Relaxed structures: CaIn3

One point defect at a time was put into CaIn3: Ca vacancy; Ca-on-In antisite; B interstitial. The perfect cell has 24 atoms. Its lattice was held, and the atoms relaxed.

CaIn3 (P63/mmc), relaxed in r2SCAN:
{"group": "P6_3/mmc", "cell": {"a": 6.792, "c": 5.188}, "sites": [["Ca", "2c", "1/3", "2/3", 0.25], ["In", "6h", 0.1589, 0.3178, 0.75]]}

CaIn3 (P63/mmc), relaxed in PBEsol:
{"group": "P6_3/mmc", "cell": {"a": 6.688, "c": 5.171}, "sites": [["Ca", "2d", "1/3", "2/3", 0.75], ["In", "6h", 0.1604, 0.3208, 0.25]]}

A neutral Ca vacancy in CaIn3 (P63/mmc), 24-atom cell, relaxed in r2SCAN:
{"group": "R32", "cell": {"a": 11.764, "c": 15.565}, "sites": [["Ca", "6c", 0, 0, 0.3358], ["Ca", "9e", 0, 0.3289, 0.5], ["In", "9d", 0, 0.515, 0], ["In", "9e", 0, 0.822, 0.5], ["In", "18f", 0.0029, 0.8387, 0.838], ["In", "18f", 0.0135, 0.5108, 0.6656]]}

A neutral Ca vacancy in CaIn3 (P63/mmc), 24-atom cell, relaxed in PBEsol:
{"group": "R32", "cell": {"a": 11.585, "c": 15.514}, "sites": [["Ca", "6c", 0, 0, 0.3349], ["Ca", "9e", 0, 0.3293, 0.5], ["In", "9d", 0, 0.5129, 0], ["In", "9e", 0, 0.8237, 0.5], ["In", "18f", 0.0027, 0.8378, 0.8378], ["In", "18f", 0.0123, 0.5092, 0.6657]]}

A neutral Ca-on-In antisite in CaIn3 (P63/mmc), 24-atom cell, relaxed in r2SCAN:
24
Lattice="6.7921 0 5.1882 -3.3961 5.8822 5.1882 -3.3961 -5.8822 5.1882" pbc="T T T"
In -1.664 -0.982 3.901
In 1.626 -0.963 3.865
In 0.03 1.869 3.953
Ca 3.517 -1.938 6.431
In -3.339 4.064 6.441
Ca -3.517 -1.938 6.539
Ca 0 -1.928 6.485
In -1.654 0.927 6.467
In 1.654 0.927 6.503
Ca 0 3.911 6.485
In -1.731 -4.878 6.567
In 5.233 0.915 6.581
Ca -3.453 1.899 8.921
In -0.03 1.869 9.018
In 1.783 4.982 9.046
In 3.396 -3.994 9.079
In -1.626 -0.963 9.106
In 1.664 -0.982 9.07
In -5.179 -0.9 9.113
Ca 3.396 1.987 9.079
Ca 0.057 -3.984 9.238
In 1.559 0.915 11.578
In -1.665 1.004 11.592
In -0.057 -1.818 11.717

A neutral Ca-on-In antisite in CaIn3 (P63/mmc), 24-atom cell, relaxed in PBEsol:
24
Lattice="6.6884 0 5.1714 -3.3442 5.7923 5.1714 -3.3442 -5.7923 5.1714" pbc="T T T"
In -1.644 -0.968 3.881
In 1.61 -0.955 3.852
In 0.024 1.86 3.932
Ca 3.45 -1.912 6.419
In -3.297 3.967 6.426
In -1.699 -4.807 6.533
Ca -3.45 -1.912 6.51
Ca 0 -1.872 6.464
In -1.65 0.932 6.453
In 1.65 0.932 6.475
In 5.13 0.911 6.54
Ca 0 3.855 6.464
Ca -3.395 1.875 8.923
In 3.344 -3.92 9.05
In 1.644 -0.968 9.047
In -0.024 1.86 8.997
Ca 3.344 1.943 9.05
In 1.74 4.885 9.023
In -1.61 -0.955 9.077
In -5.084 -0.907 9.077
Ca 0.051 -3.917 9.177
In 1.559 0.911 11.56
In -1.645 0.986 11.567
In -0.048 -1.825 11.674

A neutral B interstitial in CaIn3 (P63/mmc), 24-atom cell, relaxed in r2SCAN:
{"group": "R32", "cell": {"a": 11.764, "c": 15.565}, "sites": [["B", "3b", 0, 0, 0.5], ["Ca", "3a", 0, 0, 0], ["Ca", "6c", 0, 0, 0.3321], ["Ca", "9e", 0, 0.6653, 0.5], ["In", "9d", 0, 0.4944, 0], ["In", "9e", 0, 0.1909, 0.5], ["In", "18f", 0.0002, 0.1742, 0.8337], ["In", "18f", 0.002, 0.4937, 0.6657]]}

A neutral B interstitial in CaIn3 (P63/mmc), 24-atom cell, relaxed in PBEsol:
{"group": "R32", "cell": {"a": 11.585, "c": 15.514}, "sites": [["B", "3b", 0, 0, 0.5], ["Ca", "3a", 0, 0, 0], ["Ca", "6c", 0, 0, 0.3339], ["Ca", "9e", 0, 0.6677, 0.5], ["In", "9d", 0, 0.4951, 0], ["In", "9e", 0, 0.193, 0.5], ["In", "18f", 0.002, 0.1719, 0.8334], ["In", "18f", 0.0022, 0.4954, 0.6652]]}
